Relaxed point defects in Mo5B3 (I4/mcm)

Each is one defect in a periodic cell, named by the atoms that it adds and removes. Nearby atoms may have rearranged, and its site needn't be the most stable one. Unless it was free, the lattice is the bulk crystal's, which may come from another functional.

One interstitial H atom (B24HMo40), relaxed in r2SCAN with the lattice free:
65
Lattice="5.8876 5.8876 0 -5.8876 0 -10.8708 -23.5502 0 -21.7417" pbc="T T T"
Mo -27.481 0.986 -31.04
Mo -25.505 0.986 -28.76
Mo -21.594 4.897 -28.76
B -24.243 2.247 -27.179
Mo -20.607 2.944 -27.175
B -22.855 3.635 -27.179
B -19.915 5.195 -27.181
Mo -17.664 5.886 -27.175
Mo -22.56 1.951 -25.603
Mo -18.652 3.932 -25.601
B -20.606 2.941 -24.464
B -17.662 5.885 -24.464
Mo -21.594 0.986 -23.329
Mo -18.652 1.95 -23.328
Mo -16.671 3.932 -23.328
B -16.979 2.258 -21.759
Mo -20.607 2.938 -21.754
B -18.344 3.624 -21.759
Mo -17.659 5.886 -21.754
B -19.915 0.687 -21.748
B -15.408 5.195 -21.748
Mo -15.74 1.02 -20.205
Mo -18.654 1.949 -20.169
Mo -16.669 3.933 -20.169
Mo -13.73 4.897 -20.169
B -14.718 2.951 -19.029
B -11.784 5.885 -19.029
Mo -13.695 1.02 -17.853
Mo -16.681 1.96 -17.886
Mo -12.766 3.933 -17.889
Mo -9.853 4.862 -17.853
B -15.407 0.686 -16.308
B -12.457 2.258 -16.3
B -11.091 3.624 -16.3
B -8.141 5.196 -16.308
Mo -13.73 0.985 -14.726
Mo -10.783 1.95 -14.73
Mo -6.876 3.931 -14.732
Mo -9.818 4.897 -14.726
B -8.83 2.941 -13.594
B -5.886 5.884 -13.594
Mo -9.818 0.985 -12.462
Mo -6.876 1.951 -12.455
Mo -4.897 3.931 -12.455
Mo -7.842 4.896 -12.458
B -8.141 0.686 -10.879
B -5.193 2.247 -10.879
Mo -8.829 2.944 -10.883
B -6.58 3.635 -10.879
B -3.632 5.196 -10.879
Mo -5.889 5.883 -10.883
Mo -6.867 1.96 -9.301
Mo -4.906 3.922 -9.301
Mo -1.92 4.862 -9.334
B -2.943 2.931 -8.158
H -2.943 5.885 -8.158
B 0.012 5.885 -8.158
Mo -4.894 1.949 -7.018
Mo -0.98 3.922 -7.015
B -3.633 0.687 -5.439
Mo -2.941 2.938 -5.433
Mo 0.004 5.883 -5.433
Mo -1.954 0.986 -3.859
Mo 1.956 4.896 -3.859
Mo 3.933 4.897 -1.591

One interstitial F atom (B30FMo50), relaxed in r2SCAN with the lattice free:
81
Lattice="8.8445 -2.9482 -5.4605 2.9482 8.8445 -5.4605 2.9482 8.8445 5.4605" pbc="T T T"
F 8.845 5.893 -8.197
Mo 9.839 0.987 -7.047
Mo 10.827 3.909 -7.041
Mo 6.863 7.877 -7.041
Mo 10.808 9.841 -7.048
Mo 7.703 4.748 -6.916
Mo 9.987 7.039 -6.916
B 9.545 -0.704 -5.476
B 8.146 0.694 -5.476
B 9.524 5.213 -5.476
B 8.166 6.573 -5.476
B 5.2 8.142 -5.457
B 6.597 9.542 -5.457
B 12.491 9.541 -5.457
B 9.544 11.093 -5.476
Mo 11.803 11.794 -5.487
Mo 8.839 2.94 -5.444
B 6.529 3.577 -5.388
Mo 5.901 5.884 -5.446
Mo 11.788 5.903 -5.446
B 11.16 8.209 -5.388
Mo 8.851 8.847 -5.444
Mo 12.938 13.596 -4.017
Mo 7.881 -0.969 -3.892
Mo 9.828 0.975 -3.878
Mo 6.884 1.932 -3.865
Mo 4.885 3.935 -3.862
Mo 10.799 3.941 -3.89
Mo 7.853 4.901 -3.856
Mo 3.948 6.878 -3.884
Mo 9.837 6.886 -3.856
Mo 6.891 7.846 -3.89
Mo 4.906 9.836 -3.885
Mo 10.806 9.854 -3.865
Mo 7.861 10.811 -3.878
Mo 9.809 12.756 -3.892
B 5.892 -0.001 -2.728
B 2.948 2.945 -2.724
B 8.844 2.946 -2.734
B 5.897 5.894 -2.738
B 2.951 8.846 -2.745
B 8.845 8.841 -2.734
B 5.897 11.79 -2.749
B 11.797 11.787 -2.728
B 8.842 14.733 -2.745
Mo 1.97 0.981 -1.594
Mo 4.903 1.955 -1.587
Mo 6.892 3.939 -1.583
Mo 3.927 4.91 -1.594
Mo 9.837 4.901 -1.616
Mo 7.852 6.885 -1.616
Mo 10.797 7.847 -1.583
Mo 4.884 7.854 -1.607
Mo 6.887 9.853 -1.61
Mo 3.949 10.802 -1.592
Mo 9.83 10.79 -1.588
Mo 7.845 12.777 -1.592
Mo 4.907 13.726 -1.61
Mo 6.909 15.725 -1.607
B 6.529 8.209 -0.085
B 5.265 15.37 -0.085
Mo 2.948 2.945 -0.006
B 5.196 3.646 -0.016
B 2.248 5.193 0.004
B 8.165 5.214 0.004
Mo 5.891 5.899 -0.029
B 3.645 6.592 0.004
B 9.525 6.572 0.004
Mo 8.835 8.837 -0.027
B 5.197 9.54 -0.015
B 8.146 11.09 0.003
Mo 5.897 11.79 -0.006
B 6.596 14.039 -0.015
Mo 7.699 7.035 1.444
Mo 3.939 4.899 1.575
Mo 4.897 7.856 1.576
Mo 6.884 9.842 1.58
Mo 3.96 10.8 1.598
Mo 4.909 13.738 1.58
B 2.948 8.841 2.722
Mo 2.954 8.835 5.432

One interstitial C atom (B30CMo50), relaxed in r2SCAN with the lattice free:
81
Lattice="8.8181 -2.9393 -5.4759 2.9393 8.8181 -5.4759 2.9394 8.8181 5.4759" pbc="T T T"
Mo 9.806 0.975 -7.081
Mo 7.82 4.864 -7.076
Mo 6.868 7.807 -7.081
Mo 10.757 9.793 -7.076
Mo 10.72 3.871 -7.01
Mo 9.764 6.893 -7.01
B 9.502 -0.686 -5.524
B 8.128 0.651 -5.475
B 6.557 3.61 -5.484
B 9.487 5.176 -5.471
Mo 5.867 5.862 -5.46
B 8.103 6.546 -5.466
B 5.207 8.111 -5.523
B 11.069 8.126 -5.471
B 6.543 9.485 -5.475
B 12.439 9.51 -5.466
B 9.503 11.056 -5.484
Mo 11.755 11.747 -5.46
Mo 8.802 2.906 -5.446
Mo 8.798 8.811 -5.446
Mo 7.844 -1.045 -3.9
Mo 9.797 0.961 -3.887
Mo 6.849 1.938 -3.884
Mo 4.9 3.904 -3.884
Mo 10.755 3.893 -3.893
Mo 7.808 4.876 -3.886
Mo 3.905 6.886 -3.9
Mo 9.786 6.858 -3.893
Mo 6.854 7.816 -3.887
Mo 4.848 9.769 -3.9
Mo 10.769 9.805 -3.886
Mo 7.831 10.764 -3.884
Mo 9.797 12.713 -3.884
Mo 12.779 13.708 -3.9
C 2.935 8.799 -3.771
B 5.895 -0.028 -2.752
B 2.944 2.937 -2.76
B 8.805 2.905 -2.76
B 5.854 5.869 -2.752
B 8.798 8.808 -2.76
B 5.865 11.718 -2.752
B 11.762 11.759 -2.752
B 8.83 14.669 -2.76
B 2.935 8.799 -2.27
Mo 1.976 0.99 -1.642
Mo 4.886 1.927 -1.596
Mo 6.862 3.914 -1.596
Mo 3.931 4.866 -1.6
Mo 9.772 4.851 -1.642
Mo 7.82 6.852 -1.605
Mo 10.744 7.841 -1.642
Mo 6.868 9.795 -1.6
Mo 9.807 10.751 -1.596
Mo 7.82 12.727 -1.596
Mo 4.882 13.684 -1.605
Mo 6.883 15.637 -1.642
Mo 4.924 7.766 -1.534
Mo 3.968 10.788 -1.534
Mo 2.933 2.913 0.016
B 5.185 3.603 -0.009
B 2.249 5.149 0.01
B 8.144 5.174 0
Mo 5.889 5.848 0.03
B 3.619 6.533 0.005
B 9.481 6.548 -0.048
B 6.585 8.114 0.01
Mo 8.821 8.797 0.016
B 5.201 9.484 0.005
B 8.131 11.049 -0.008
Mo 5.886 11.754 0.03
B 6.56 14.009 0
B 5.186 15.346 -0.048
Mo 2.935 8.799 0.05
Mo 3.919 4.855 1.59
Mo 7.834 6.844 1.589
Mo 4.902 7.802 1.583
Mo 6.88 9.784 1.59
Mo 3.932 10.767 1.583
Mo 4.89 13.699 1.589
B 2.935 8.799 2.654
Mo 2.935 8.799 5.198

One interstitial Mg atom (B30MgMo50), relaxed in r2SCAN with the lattice free:
81
Lattice="8.8675 -3.0038 -5.4466 2.9199 8.9155 -5.4531 2.9244 8.9116 5.4493" pbc="T T T"
Mo 9.948 0.872 -6.973
Mo 10.914 4.006 -6.975
Mo 7.827 5.036 -6.954
Mo 9.859 6.915 -7.026
Mo 6.924 7.948 -7.001
Mo 10.83 9.859 -7.025
B 6.62 3.638 -5.46
B 11.143 8.1 -5.507
Mo 8.878 8.879 -5.45
B 12.521 9.562 -5.455
B 9.523 11.213 -5.457
B 9.59 -0.755 -5.416
B 8.201 0.671 -5.445
Mo 8.882 2.942 -5.388
B 9.576 5.197 -5.436
Mo 5.913 5.95 -5.438
B 8.186 6.651 -5.412
B 5.218 8.215 -5.435
Mo 2.957 8.908 -5.437
B 6.614 9.621 -5.432
Mo 11.736 11.834 -5.426
Mo 7.899 -1.013 -3.851
Mo 6.926 1.946 -3.85
Mo 4.947 3.966 -3.854
Mo 7.872 4.919 -3.856
Mo 3.949 6.938 -3.861
Mo 6.913 7.924 -3.863
Mo 4.915 9.91 -3.869
Mo 7.859 10.904 -3.87
Mo 9.699 13.275 -3.872
Mo 12.838 13.917 -3.907
Mo 9.884 0.959 -3.849
Mo 10.849 3.936 -3.841
Mo 9.878 6.851 -3.844
Mo 10.964 9.479 -3.783
B 10.038 11.281 -3.815
B 5.946 -0.005 -2.698
B 3.013 2.94 -2.716
B 8.879 2.936 -2.7
B 5.918 5.939 -2.73
B 8.86 8.823 -2.694
B 2.956 8.937 -2.742
B 5.909 11.898 -2.724
Mg 11.805 11.868 -2.719
B 8.789 14.942 -2.552
Mo 2.013 0.985 -1.568
Mo 4.945 1.969 -1.551
Mo 6.915 3.97 -1.594
Mo 3.947 4.939 -1.591
Mo 9.858 4.897 -1.565
Mo 7.885 6.939 -1.588
Mo 4.925 7.941 -1.614
Mo 6.907 9.904 -1.597
Mo 9.775 10.788 -1.561
Mo 3.963 10.872 -1.594
Mo 7.828 12.901 -1.553
Mo 4.89 13.86 -1.581
Mo 6.864 15.874 -1.553
Mo 10.842 7.825 -1.541
Mo 5.895 5.997 -0.159
Mo 2.981 2.97 0.032
B 5.189 3.717 -0.025
B 2.268 5.252 0.006
B 8.184 5.251 -0.001
B 3.669 6.634 0.017
B 9.538 6.623 0.006
B 6.612 8.224 -0.004
Mo 2.973 8.898 0.006
Mo 8.869 8.895 0.003
B 5.248 9.58 -0.017
B 8.163 11.186 0.02
Mo 5.916 11.862 -0.027
B 6.593 14.158 -0.009
B 5.149 15.531 0.025
Mo 4.986 13.758 1.542
Mo 3.957 4.972 1.594
Mo 7.866 6.987 1.595
Mo 4.936 7.885 1.591
Mo 6.923 9.91 1.59
Mo 4.035 10.801 1.582
B 2.971 8.89 2.752

One interstitial He atom (B30HeMo50), relaxed in r2SCAN with the lattice free:
81
Lattice="-8.8312 2.9437 5.4492 8.8311 -2.9438 5.4492 2.9436 8.8312 5.4491" pbc="T T T"
B -0.001 0.003 2.702
Mo -1.952 1.001 3.848
Mo 3.936 0.978 3.842
Mo 0.984 1.942 3.846
Mo -4.891 1.952 3.84
Mo -0.994 3.931 3.84
Mo 1.957 4.898 3.824
B 3.639 -0.696 5.435
Mo 5.889 -0.002 5.432
B 2.252 0.688 5.433
B 5.195 2.247 5.428
B -6.557 2.269 5.409
B -0.69 2.252 5.432
Mo -2.943 2.942 5.432
Mo 2.945 2.932 5.408
B -5.195 3.631 5.432
B 0.672 3.614 5.409
B -2.253 5.194 5.432
B 3.628 5.202 5.43
Mo -0.004 5.885 5.413
B 2.261 6.569 5.431
Mo 0.001 0.002 5.45
Mo 1.868 4.807 6.915
Mo 4.022 6.964 6.915
Mo 7.843 -0.995 7.009
Mo -1.953 0.993 7.023
Mo 3.935 0.991 7.009
Mo 0.99 1.942 7.019
Mo -4.883 1.952 7.015
Mo 6.869 1.95 7.021
Mo -6.876 3.94 7.019
Mo -1.002 3.932 7.015
Mo 4.903 3.928 7.008
Mo -3.932 4.89 7.023
Mo -1.943 6.868 7.017
Mo 0.987 7.843 7.007
B 0.004 0 8.157
B 5.889 -0.002 8.154
B -2.943 2.941 8.158
B 2.947 2.937 8.152
B 8.83 2.944 8.154
B -5.889 5.883 8.158
B -0.004 5.883 8.16
He 2.948 5.888 8.157
B 5.894 5.887 8.161
B -2.941 8.826 8.155
Mo 1.962 0.998 9.295
Mo 4.898 1.938 9.297
Mo -0.99 1.961 9.291
Mo 0.988 3.927 9.305
Mo 6.888 3.931 9.293
Mo -1.949 4.895 9.303
Mo 9.822 4.894 9.301
Mo -3.933 6.877 9.301
Mo 7.839 6.875 9.303
Mo -0.998 7.84 9.293
Mo 4.903 7.844 9.305
Mo -4.898 9.816 9.273
Mo 4.023 4.807 9.397
Mo 1.866 6.962 9.397
Mo 0.001 0.007 10.857
B 0.694 2.252 10.882
Mo 2.945 2.937 10.901
B -0.693 3.635 10.884
B 5.216 3.612 10.903
B 2.261 5.202 10.882
B 8.142 5.193 10.879
Mo -0.008 5.885 10.905
Mo 5.898 5.886 10.904
B -2.253 6.578 10.879
B 3.628 6.569 10.881
B 9.526 6.58 10.877
B 0.673 8.159 10.903
Mo -2.938 8.829 10.862
B -0.689 9.521 10.881
Mo 0.992 3.931 12.46
Mo 3.932 4.897 12.488
Mo 1.958 6.874 12.488
Mo 7.852 6.876 12.47
Mo -0.999 7.846 12.466
Mo 4.897 7.839 12.46

One interstitial Cl atom (B30ClMo50), relaxed in r2SCAN with the lattice free:
81
Lattice="-2.9672 -8.8452 5.4281 8.8854 -2.9312 5.4473 2.9629 8.8894 5.4974" pbc="T T T"
Cl -0.141 -0.726 2.1
Mo 0.985 -3.977 3.86
Mo 4.949 -1.944 3.85
Mo 2.002 -0.967 3.895
Mo 3.973 1.012 3.867
Mo 1.136 2.137 3.943
Mo 1.96 4.945 3.878
Mo -0.02 -5.917 5.447
B 2.241 -5.218 5.415
B -0.705 -3.648 5.446
B 5.135 -3.642 5.364
Mo 2.93 -2.935 5.399
B 0.659 -2.242 5.42
B 6.628 -2.247 5.439
B 3.637 -0.67 5.434
Mo 5.913 0 5.448
B 3.667 5.185 5.418
B 2.275 0.73 5.481
B 5.241 2.262 5.462
Mo 2.995 2.985 5.524
B 2.296 6.567 5.466
Mo -0.961 -7.802 6.993
Mo 1.959 -6.901 7.006
Mo 3.887 -4.916 7.008
Mo 6.621 -4.007 6.958
Mo 0.98 -3.937 7.011
Mo 4.881 -1.938 7
Mo 1.954 -0.98 7.03
Mo 7.871 -0.906 7.038
Mo 3.968 1.004 7.046
Mo 6.925 1.957 7.045
Mo 4.296 6.646 7.002
Mo 1.001 1.999 7.062
Mo 4.955 3.945 7.057
Mo 1.958 4.921 7.055
B 2.961 -8.843 8.148
B 0.016 -5.877 8.115
B 5.88 -5.937 8.173
B 2.945 -2.942 8.158
B 5.917 0.026 8.184
B 2.968 2.979 8.189
B 8.879 2.977 8.195
B 5.975 5.922 8.347
B 8.928 -2.422 8.734
Mo 4.921 -9.84 9.291
Mo 6.917 -7.869 9.304
Mo 3.949 -6.896 9.304
Mo 1.958 -4.922 9.279
Mo 4.919 -3.932 9.278
Mo 0.993 -1.946 9.285
Mo 3.951 -0.952 9.288
Mo 1.957 1.022 9.327
Mo 7.875 1.048 9.338
Mo 4.905 1.983 9.338
Mo 6.905 3.96 9.321
Mo 9.854 4.955 9.321
Mo 7.763 -4.955 9.388
Mo 6.859 -1.873 9.371
Mo 3.012 -2.963 10.724
B 6.596 -9.548 10.887
B 5.226 -8.144 10.869
Mo 5.906 -5.876 10.888
B 3.645 -5.205 10.879
B 6.601 -3.598 10.907
Mo 8.874 -2.889 10.94
B 5.21 -2.24 10.906
B 2.292 -0.663 10.892
B 8.207 -0.626 10.931
Mo -0.005 -0.023 10.859
Mo 5.918 0.03 10.917
B 3.646 0.7 10.913
B 6.601 2.296 10.919
Mo 8.867 2.994 10.888
B 9.579 0.778 10.951
Mo 6.911 -7.816 12.458
Mo 7.875 -4.879 12.493
Mo 4.904 -3.915 12.469
Mo 6.908 -1.92 12.499
Mo 3.988 -0.98 12.493
Mo 7.878 1.048 12.505
B 8.876 -2.903 13.622

One interstitial O atom (B30Mo50O), relaxed in r2SCAN with the lattice free:
81
Lattice="8.8394 -2.9464 -5.4569 2.9465 8.8394 -5.4569 2.9465 8.8394 5.4569" pbc="T T T"
O 8.84 5.89 -8.191
Mo 9.836 0.983 -7.046
Mo 10.824 3.906 -7.03
Mo 7.753 4.804 -6.956
Mo 9.926 6.975 -6.956
Mo 6.856 7.874 -7.03
Mo 10.8 9.824 -7.041
B 9.541 -0.701 -5.474
B 8.143 0.698 -5.475
Mo 8.839 2.943 -5.455
B 5.193 8.139 -5.451
Mo 8.84 8.837 -5.455
B 6.592 9.538 -5.452
B 12.483 9.535 -5.455
B 9.537 11.082 -5.475
Mo 11.791 11.785 -5.479
B 6.531 3.582 -5.393
B 9.532 5.198 -5.449
Mo 5.896 5.885 -5.446
Mo 11.783 5.895 -5.446
B 8.147 6.581 -5.449
B 11.148 8.198 -5.393
Mo 12.872 13.643 -3.97
Mo 7.877 -0.966 -3.896
Mo 9.819 0.973 -3.874
Mo 6.883 1.939 -3.864
Mo 4.884 3.932 -3.864
Mo 10.795 3.933 -3.882
Mo 7.841 4.891 -3.871
Mo 3.934 6.876 -3.884
Mo 9.838 6.889 -3.871
Mo 6.885 7.847 -3.882
Mo 4.907 9.833 -3.88
Mo 10.797 9.84 -3.864
Mo 7.86 10.807 -3.874
Mo 9.802 12.745 -3.896
B 5.89 0.027 -2.727
B 2.947 2.943 -2.73
B 8.838 2.943 -2.729
B 5.893 5.891 -2.74
B 2.976 8.84 -2.742
B 8.841 8.837 -2.729
B 5.893 11.783 -2.738
B 11.79 11.753 -2.727
B 8.81 14.726 -2.742
Mo 1.971 0.976 -1.595
Mo 4.897 1.957 -1.589
Mo 6.883 3.935 -1.586
Mo 3.922 4.911 -1.595
Mo 9.839 4.891 -1.598
Mo 7.841 6.889 -1.598
Mo 4.889 7.847 -1.605
Mo 10.797 7.845 -1.586
Mo 6.882 9.845 -1.605
Mo 3.933 10.79 -1.589
Mo 9.826 10.796 -1.585
Mo 7.854 12.775 -1.589
Mo 4.904 13.72 -1.605
Mo 6.897 15.719 -1.605
B 6.532 8.198 -0.075
B 5.255 15.367 -0.075
Mo 2.947 2.943 -0.006
B 5.192 3.642 -0.017
B 2.248 5.188 0.005
B 8.148 5.198 -0.02
Mo 5.893 5.89 -0.014
B 3.647 6.587 0.006
B 9.531 6.582 -0.02
Mo 8.835 8.834 -0.022
B 5.195 9.533 -0.014
B 8.143 11.084 0.002
Mo 5.893 11.783 -0.006
B 6.592 14.032 -0.014
Mo 7.754 6.976 1.487
Mo 3.933 4.893 1.577
Mo 4.906 7.85 1.573
Mo 6.886 9.822 1.577
Mo 3.956 10.794 1.593
Mo 4.901 13.743 1.577
B 2.947 8.835 2.717
Mo 2.947 8.836 5.443

One interstitial Zn atom (B30Mo50Zn), relaxed in r2SCAN with the lattice free:
81
Lattice="8.9065 -2.9192 -5.441 3.0002 8.8589 -5.4449 3.0055 8.858 5.4462" pbc="T T T"
Mo 6.933 7.913 -7.05
Mo 9.995 0.986 -6.992
Mo 10.991 4.065 -6.975
Mo 7.883 5.026 -6.984
Mo 9.934 6.941 -7.027
Mo 10.913 9.91 -7.023
Mo 8.877 8.884 -5.6
Mo 8.919 -2.874 -5.454
B 5.296 8.236 -5.453
B 11.155 8.185 -5.455
B 9.602 -0.627 -5.415
B 8.235 0.748 -5.448
Mo 8.931 3.008 -5.42
B 6.678 3.705 -5.429
B 9.626 5.261 -5.433
Mo 5.981 5.963 -5.438
Mo 11.902 5.977 -5.406
B 8.239 6.655 -5.428
B 6.651 9.6 -5.442
B 12.588 9.613 -5.413
B 9.619 11.169 -5.441
Mo 11.946 11.815 -5.378
Mo 6.962 2.004 -3.851
Mo 4.077 7.022 -3.861
Mo 10.506 9.766 -3.856
Mo 9.882 12.886 -3.878
Mo 13.015 13.905 -3.877
Mo 7.91 -0.92 -3.841
Mo 9.925 1.06 -3.839
Mo 5.026 4.003 -3.836
Mo 10.905 4.011 -3.844
Mo 7.938 4.969 -3.838
Mo 9.898 6.948 -3.845
Mo 6.99 7.923 -3.846
Mo 4.965 9.91 -3.844
B 12.48 10.134 -3.762
Mo 7.885 10.854 -3.846
B 5.941 0.054 -2.719
B 3.051 2.989 -2.683
B 8.937 3.007 -2.694
B 5.988 5.961 -2.689
B 11.89 5.979 -2.712
B 3.025 8.922 -2.708
B 5.968 11.859 -2.69
Zn 11.926 11.854 -2.709
B 8.948 14.806 -2.728
B 8.849 8.857 -2.537
Mo 1.97 1.037 -1.583
Mo 4.94 2.018 -1.582
Mo 6.982 3.983 -1.554
Mo 9.93 4.956 -1.562
Mo 4.979 7.925 -1.558
Mo 7.965 12.844 -1.568
Mo 5.014 13.817 -1.56
Mo 7.007 15.811 -1.585
Mo 4.054 4.966 -1.534
Mo 7.919 6.932 -1.542
Mo 10.891 7.893 -1.541
Mo 6.933 9.914 -1.54
Mo 9.85 10.823 -1.508
Mo 3.996 10.863 -1.54
Mo 2.982 2.996 0.011
B 5.256 3.669 0.018
B 8.255 5.225 0.038
B 2.298 5.25 0.009
Mo 5.973 5.951 0.028
B 3.713 6.64 0.032
B 9.637 6.658 0.007
B 6.666 8.21 0.024
Mo 8.932 8.903 0.018
B 5.259 9.609 0.028
B 8.237 11.171 0.042
Mo 6.005 11.867 0.011
B 6.779 14.127 -0.046
B 5.318 15.505 0.006
Mo 3.976 4.952 1.603
Mo 7.945 6.943 1.597
Mo 4.969 7.911 1.59
Mo 6.96 9.902 1.596
Mo 3.98 10.86 1.592
Mo 5.387 13.937 1.671

One interstitial P atom (B30Mo50P), relaxed in r2SCAN with the lattice free:
81
Lattice="-2.9667 -8.8478 5.4934 8.8186 -2.9651 5.4236 2.9003 8.8513 5.4633" pbc="T T T"
B 0.002 -0.003 2.67
Mo 1.991 -1.085 3.746
Mo 0.926 2.04 3.741
Mo 0.986 -3.978 3.8
Mo 4.918 -1.982 3.783
Mo 4.019 0.967 3.75
Mo 1.925 4.919 3.804
Mo 2.964 -3.02 5.326
Mo -0.001 -0.018 5.281
Mo 2.951 3.011 5.344
Mo -0.014 -5.927 5.373
B 2.241 -5.245 5.395
B 5.176 -3.666 5.42
B -0.677 -3.637 5.426
B 0.692 -2.307 5.386
B 6.556 -2.287 5.42
B 3.749 -0.799 5.363
Mo 5.898 -0.005 5.427
P 2.264 0.706 5.371
B 5.206 2.255 5.381
B 3.615 5.222 5.378
B 2.224 6.573 5.429
Mo 8.802 -2.975 5.503
Mo 2.071 -1.184 6.919
Mo -0.987 -7.862 7.001
Mo 1.938 -6.916 6.981
Mo 3.916 -4.931 6.999
Mo 1 -3.992 6.995
Mo 6.853 -3.98 6.999
Mo 4.914 -1.996 7
Mo 7.834 -0.986 6.983
Mo 3.983 0.994 7.021
Mo 6.874 1.957 6.978
Mo 0.967 2.104 6.996
Mo 4.874 3.92 6.977
Mo 1.94 4.913 7.017
Mo 3.93 6.868 6.984
B 0.336 0 7.438
B 2.956 -8.881 8.098
B 5.868 -5.93 8.12
B 5.876 -0.018 8.122
B 8.825 2.93 8.063
B 5.883 5.845 8.109
B -0.011 -5.902 8.156
B 2.933 -2.99 8.19
B 2.904 2.929 8.187
Mo 7.824 -4.948 9.244
Mo 6.856 -7.865 9.278
Mo 3.923 -6.896 9.285
Mo 1.942 -4.926 9.279
Mo 4.881 -3.963 9.288
Mo 6.838 -1.963 9.26
Mo 0.944 -1.935 9.285
Mo 3.908 -1.015 9.279
Mo 1.813 0.934 9.265
Mo 7.81 0.996 9.255
Mo 4.849 1.922 9.291
Mo 6.827 3.894 9.26
Mo 9.684 4.79 9.338
Mo 4.82 -9.794 9.352
B 8.102 -0.705 10.83
B 3.56 0.664 10.849
B 9.491 0.714 10.811
B 6.548 -9.552 10.868
B 5.182 -8.143 10.894
Mo 5.879 -5.904 10.886
B 3.607 -5.217 10.881
B 6.568 -3.652 10.863
Mo 2.914 -2.962 10.851
B 5.198 -2.286 10.888
B 2.211 -0.699 10.873
Mo 5.855 -0.031 10.89
B 6.526 2.234 10.869
Mo 8.769 2.909 10.906
Mo 6.876 -7.86 12.43
Mo 7.849 -4.9 12.442
Mo 3.906 -1.02 12.445
Mo 4.868 -3.968 12.466
Mo 6.947 -2.019 12.484
Mo 7.798 0.969 12.452
B 8.475 -2.963 14.289

One interstitial S atom (B30Mo50S), relaxed in r2SCAN with the lattice free:
81
Lattice="8.8747 -2.9863 -5.4868 2.9524 8.8235 -5.4232 8.8759 -2.9269 5.4566" pbc="T T T"
S 11.722 5.207 -8.823
Mo 9.874 0.928 -7.05
Mo 12.821 1.87 -7.055
Mo 16.754 3.904 -7.058
Mo 7.878 4.848 -7.072
Mo 10.767 3.88 -6.999
Mo 13.783 4.87 -7.015
Mo 5.971 5.807 -5.621
B 9.547 -0.761 -5.475
B 8.182 0.626 -5.479
B 14.071 0.63 -5.494
B 11.134 2.211 -5.469
B 16.959 2.206 -5.547
Mo 8.868 2.904 -5.478
Mo 14.756 2.91 -5.512
B 6.605 3.568 -5.48
B 12.491 3.603 -5.477
B 18.432 3.589 -5.483
Mo 11.809 -0.068 -5.448
B 9.555 5.175 -5.441
B 8.163 6.538 -5.442
Mo 10.835 -1.993 -3.904
Mo 7.859 -1.024 -3.894
Mo 13.785 -1.045 -3.901
Mo 15.723 0.934 -3.897
Mo 9.859 0.961 -3.894
Mo 6.92 1.889 -3.887
Mo 12.811 1.91 -3.892
Mo 18.475 1.864 -3.949
Mo 4.952 3.879 -3.868
Mo 10.819 3.892 -3.86
Mo 16.701 3.901 -3.899
Mo 7.854 4.862 -3.883
Mo 13.789 4.859 -3.863
Mo 4.253 6.616 -3.941
B 14.788 -2.981 -2.764
B 11.84 -0.036 -2.803
B 17.725 -0.064 -2.727
B 5.918 -0.032 -2.749
B 2.971 2.93 -2.741
B 8.863 2.912 -2.728
B 14.781 2.899 -2.734
B 11.819 5.871 -2.719
B 5.95 5.865 -2.591
B 8.947 -2.491 -2.107
Mo 16.747 -3.968 -1.629
Mo 12.839 -1.973 -1.611
Mo 3.953 -1.004 -1.642
Mo 15.784 -1.042 -1.6
Mo 13.786 0.927 -1.619
Mo 1.963 0.98 -1.603
Mo 7.862 0.993 -1.586
Mo 4.898 1.927 -1.584
Mo 10.835 1.953 -1.6
Mo 6.889 3.903 -1.603
Mo 12.832 3.896 -1.615
Mo 9.828 4.892 -1.602
Mo 6.855 -1.92 -1.548
Mo 10.01 -0.835 -1.514
B 2.296 -0.719 -0.052
Mo 11.822 5.831 -0.09
B 12.503 -3.65 -0.048
Mo 14.784 -2.989 -0.02
B 11.155 -2.256 0.01
B 8.197 -0.665 0.022
B 14.109 -0.729 -0.011
Mo 5.909 -0.017 0.005
B 3.632 0.65 -0.003
B 9.563 0.731 0.04
B 6.59 2.244 -0.001
B 12.532 2.196 -0.046
Mo 8.855 2.94 -0.033
B 11.159 3.58 -0.012
Mo 8.87 -2.924 0.075
Mo 11.867 0.001 0.073
Mo 6.894 -1.966 1.584
Mo 12.842 -1.982 1.577
Mo 3.977 -1.032 1.569
Mo 9.879 -0.972 1.601
Mo 7.868 1.007 1.593
Mo 10.82 1.943 1.588
